Relaxed crystal structures

YPdAs (P-62m), relaxed in r2SCAN:
{"group": "P-62m", "cell": {"a": 7.081, "c": 4.009}, "sites": [["Y", "3f", 0.4018, 0, 0], ["As", "1a", 0, 0, 0], ["As", "2d", "1/3", "2/3", 0.5], ["Pd", "3g", 0.7342, 0, 0.5]]}

YPtAs (P-62m), relaxed in r2SCAN:
{"group": "P-62m", "cell": {"a": 7.078, "c": 4.012}, "sites": [["Y", "3f", 0.4, 0, 0], ["As", "1a", 0, 0, 0], ["As", "2d", "1/3", "2/3", 0.5], ["Pt", "3g", 0.7242, 0, 0.5]]}

YPdAs (P63/mmc), relaxed in r2SCAN:
{"group": "P6_3/mmc", "cell": {"a": 4.282, "c": 15.133}, "sites": [["Y", "2a", 0, 0, 0], ["Y", "2b", 0, 0, 0.25], ["Pd", "4f", "1/3", "2/3", 0.1356], ["As", "4f", "1/3", "2/3", 0.6171]]}

YRhAs (P-62m), relaxed in r2SCAN:
{"group": "P-62m", "cell": {"a": 6.861, "c": 4.052}, "sites": [["Y", "3f", 0.4155, 0, 0], ["As", "1a", 0, 0, 0], ["As", "2d", "1/3", "2/3", 0.5], ["Rh", "3g", 0.7595, 0, 0.5]]}

YPtSi (P-62m), relaxed in r2SCAN:
{"group": "P-62m", "cell": {"a": 7.09, "c": 3.868}, "sites": [["Y", "3f", 0.4088, 0, 0], ["Pt", "1a", 0, 0, 0], ["Pt", "2d", "1/3", "2/3", 0.5], ["Si", "3g", 0.7526, 0, 0.5]]}

Y6PtAs2 (P-62m), relaxed in r2SCAN:
{"group": "P-62m", "cell": {"a": 8.002, "c": 4.11}, "sites": [["Y", "3f", 0.4097, 0, 0], ["Pt", "1a", 0, 0, 0], ["As", "2d", "1/3", "2/3", 0.5], ["Y", "3g", 0.7489, 0, 0.5]]}

Y6PtSb2 (P-62m), relaxed in r2SCAN:
{"group": "P-62m", "cell": {"a": 8.316, "c": 4.148}, "sites": [["Y", "3f", 0.4033, 0, 0], ["Pt", "1a", 0, 0, 0], ["Sb", "2d", "1/3", "2/3", 0.5], ["Y", "3g", 0.7573, 0, 0.5]]}

YMgPt (P-62m), relaxed in r2SCAN:
{"group": "P-62m", "cell": {"a": 7.328, "c": 4.108}, "sites": [["Y", "3f", 0.41, 0, 0], ["Pt", "1a", 0, 0, 0], ["Pt", "2d", "1/3", "2/3", 0.5], ["Mg", "3g", 0.7561, 0, 0.5]]}
